Relaxed structures: In0.125Ga0.875As0.8125P0.1875/In0.25Al0.75P on GaAs(001)

Each layer is strained to the substrate's lattice, and an alloy is one quasirandom cell.

A superlattice of the two layers (Al17As19Ga20In11P29), relaxed in r2SCAN:
96
Lattice="7.9917 0 0 0 7.9917 0 0 0 33.443" pbc="T T T"
Ga 7.974 4.032 0.729
Ga 4.011 4.012 0.767
In 0.034 7.972 0.753
Ga 3.97 7.976 0.762
As 1.995 4.007 2.157
As 5.998 4.103 2.161
As 5.902 7.89 2.203
P 2.099 7.986 2.219
Ga 2.026 1.967 3.548
In 5.993 2.005 3.644
Ga 2.058 6.028 3.587
Ga 5.936 5.995 3.684
As 0.027 6.013 4.998
P 3.969 6 5.021
As 0.13 1.982 5.077
As 3.885 1.994 5.099
Ga 0.038 4.015 6.42
Ga 3.966 4.057 6.384
Ga 3.935 7.934 6.434
Ga 0.07 7.975 6.465
As 2.022 4.018 7.823
As 5.977 4.004 7.782
P 2.008 7.974 7.827
As 5.993 7.986 7.799
Ga 2.02 1.96 9.164
Ga 5.975 2 9.208
Ga 2.01 6.037 9.171
Ga 5.981 5.994 9.215
As 0.029 5.935 10.549
As 3.978 1.968 10.634
As 0.02 2.063 10.569
As 3.964 6.025 10.611
Ga 0.048 4.019 12.024
Ga 3.962 4.011 11.977
In 0.072 7.976 12.119
Ga 3.935 7.977 12.091
As 5.974 4.095 13.334
As 2.039 4.001 13.477
As 5.891 7.891 13.5
P 2.115 7.986 13.61
Ga 2.063 1.988 14.908
In 5.958 2.048 14.893
Ga 5.914 5.943 14.919
Ga 2.093 6.001 14.936
As 7.982 5.892 16.227
As 0.095 2.093 16.322
P 4.02 5.97 16.367
As 3.927 2.005 16.469
Al 7.984 4.018 17.78
Al 4.005 4.052 17.785
Al 4.022 7.923 17.763
In 7.957 7.963 17.77
P 1.996 4.032 19.032
P 2.098 7.957 19.094
P 5.993 3.997 19.151
P 5.888 7.986 19.239
In 2.017 2.011 20.541
Al 5.97 2.01 20.541
Al 5.979 5.977 20.524
In 2.006 5.979 20.612
P 4.095 2.005 21.993
P 7.89 1.995 21.954
P 4.126 5.981 21.981
P 7.859 5.992 21.958
Al 4.039 4.005 23.272
Al 7.935 4.003 23.261
Al 4.044 7.977 23.274
Al 7.937 7.981 23.263
P 1.998 4.09 24.489
P 1.991 7.894 24.507
P 5.995 0.001 24.647
P 5.979 3.991 24.629
In 2.01 2.006 25.939
Al 5.977 2.007 25.939
Al 2.007 5.98 25.924
Al 5.98 5.981 25.936
P 7.976 5.899 27.215
P 7.873 2.091 27.304
P 4.008 6.002 27.284
P 4.11 1.987 27.371
Al 4.042 4.01 28.621
Al 7.924 4.014 28.654
Al 4.047 7.976 28.664
In 7.922 7.97 28.676
P 2.003 3.983 29.81
P 2.095 0.015 29.954
P 5.958 4.014 30.063
P 5.878 7.982 30.187
In 2.028 2.049 31.422
Al 5.953 2.033 31.45
In 2.036 5.947 31.371
Al 5.947 5.966 31.461
P 7.897 2.099 32.804
P 7.922 5.905 32.75
P 4.08 2.012 32.915
P 4.053 5.98 32.884
